Relaxed surfaces of TiHfSb (I4/mmm)

Miller indices refer to the conventional cell with roughly a = 4.0 Å, c = 14.9 Å. A slab's termination, or an adsorbate's site, needn't be the most stable one. Unless it was free, the lattice is the bulk crystal's, which may come from another functional.

A (001) slab with H added as an adsorbate (1 H, 16 Hf, 16 Sb and 16 Ti atoms), relaxed in r2SCAN with the first 24 atoms held:
49
Lattice="7.9166 0 0 0 7.9166 0 0 0 28.227" pbc="T T F"
Hf 0 0 6.783
Hf 3.958 0 6.783
Sb 1.979 1.979 6.842
Sb 5.937 1.979 6.842
Hf 0 3.958 6.783
Hf 3.958 3.958 6.783
Sb 1.979 5.937 6.842
Sb 5.937 5.937 6.842
Ti 1.979 0 8.995
Ti 5.937 0 8.995
Ti 0 1.979 8.995
Ti 3.958 1.979 8.995
Ti 1.979 3.958 8.995
Ti 5.937 3.958 8.995
Ti 0 5.937 8.995
Ti 3.958 5.937 8.995
Sb 1.979 1.979 11.043
Sb 5.937 1.979 11.043
Sb 1.979 5.937 11.043
Sb 5.937 5.937 11.043
Hf 0 0 11.762
Hf 3.958 0 11.762
Hf 0 3.958 11.762
Hf 3.958 3.958 11.762
Hf 2.025 1.973 13.965
Hf 5.892 1.973 13.965
Hf 1.93 5.931 13.96
Hf 5.987 5.931 13.96
Sb 0 0.046 14.69
Sb 0 3.9 14.69
Sb 3.958 3.992 14.686
Sb 3.958 7.871 14.686
Ti 0 5.931 16.583
Ti 2.007 0.004 16.734
Ti 5.91 0.004 16.734
Ti 3.958 1.973 16.683
Ti 2.006 3.942 16.734
Ti 5.91 3.942 16.734
Ti 0 1.973 16.83
Ti 3.958 5.931 16.808
Sb 0 4.159 18.723
Sb 0 7.703 18.723
Sb 3.958 0.187 18.918
Sb 3.958 3.759 18.918
Hf 2.155 5.931 18.976
Hf 5.762 5.931 18.976
Hf 1.674 1.973 19.206
Hf 6.242 1.973 19.206
H 0 1.973 20.406

A (001) slab with H added as an adsorbate (1 H, 16 Hf, 16 Sb and 16 Ti atoms), relaxed in r2SCAN with the first 24 atoms held:
49
Lattice="7.9166 0 0 0 7.9166 0 0 0 28.227" pbc="T T F"
Hf 0 0 6.783
Hf 3.958 0 6.783
Sb 1.979 1.979 6.842
Sb 5.937 1.979 6.842
Hf 0 3.958 6.783
Hf 3.958 3.958 6.783
Sb 1.979 5.937 6.842
Sb 5.937 5.937 6.842
Ti 1.979 0 8.995
Ti 5.937 0 8.995
Ti 0 1.979 8.995
Ti 3.958 1.979 8.995
Ti 1.979 3.958 8.995
Ti 5.937 3.958 8.995
Ti 0 5.937 8.995
Ti 3.958 5.937 8.995
Sb 1.979 1.979 11.043
Sb 5.937 1.979 11.043
Sb 1.979 5.937 11.043
Sb 5.937 5.937 11.043
Hf 0 0 11.762
Hf 3.958 0 11.762
Hf 0 3.958 11.762
Hf 3.958 3.958 11.762
Hf 1.979 1.979 13.976
Hf 5.937 1.979 13.958
Hf 1.979 5.937 13.958
Hf 5.937 5.937 13.963
Sb 3.96 3.96 14.687
Sb 7.915 3.96 14.687
Sb 3.96 7.915 14.687
Sb 7.915 7.915 14.687
Ti 5.937 0.004 16.736
Ti 3.959 1.979 16.731
Ti 7.916 1.979 16.731
Ti 1.979 3.959 16.731
Ti 5.937 3.954 16.736
Ti 0.004 5.937 16.736
Ti 3.954 5.937 16.736
Ti 1.979 7.916 16.731
Sb 0.014 0.014 18.866
Sb 3.944 0.014 18.866
Sb 0.014 3.944 18.866
Sb 3.944 3.944 18.866
Hf 5.937 5.937 18.927
Hf 5.937 1.979 18.965
Hf 1.979 5.937 18.965
Hf 1.979 1.979 19.334
H 1.979 1.979 21.209

A (001) slab (16 Hf, 16 Sb and 16 Ti atoms), relaxed in r2SCAN with the first 24 atoms held:
48
Lattice="7.9166 0 0 0 7.9166 0 0 0 28.227" pbc="T T F"
Hf 0 0 6.783
Hf 3.958 0 6.783
Sb 1.979 1.979 6.842
Sb 5.937 1.979 6.842
Hf 0 3.958 6.783
Hf 3.958 3.958 6.783
Sb 1.979 5.937 6.842
Sb 5.937 5.937 6.842
Ti 1.979 0 8.995
Ti 5.937 0 8.995
Ti 0 1.979 8.995
Ti 3.958 1.979 8.995
Ti 1.979 3.958 8.995
Ti 5.937 3.958 8.995
Ti 0 5.937 8.995
Ti 3.958 5.937 8.995
Sb 1.979 1.979 11.043
Sb 5.937 1.979 11.043
Sb 1.979 5.937 11.043
Sb 5.937 5.937 11.043
Hf 0 0 11.762
Hf 3.958 0 11.762
Hf 0 3.958 11.762
Hf 3.958 3.958 11.762
Hf 1.979 1.971 13.966
Hf 5.937 1.97 13.966
Hf 1.979 5.927 13.966
Hf 5.937 5.928 13.966
Sb 0 3.949 14.685
Sb 3.958 3.949 14.685
Sb 0 7.908 14.684
Sb 3.958 7.908 14.684
Ti 0 1.968 16.732
Ti 3.959 1.968 16.732
Ti 1.979 3.949 16.733
Ti 5.937 3.949 16.732
Ti 0 5.928 16.732
Ti 3.958 5.928 16.732
Ti 1.979 7.908 16.732
Ti 5.937 7.907 16.732
Hf 1.979 1.968 18.943
Hf 5.937 1.969 18.941
Sb 0.001 3.948 18.888
Sb 3.958 3.948 18.888
Hf 1.979 5.927 18.943
Hf 5.937 5.927 18.942
Sb 0 7.906 18.887
Sb 3.959 7.906 18.887
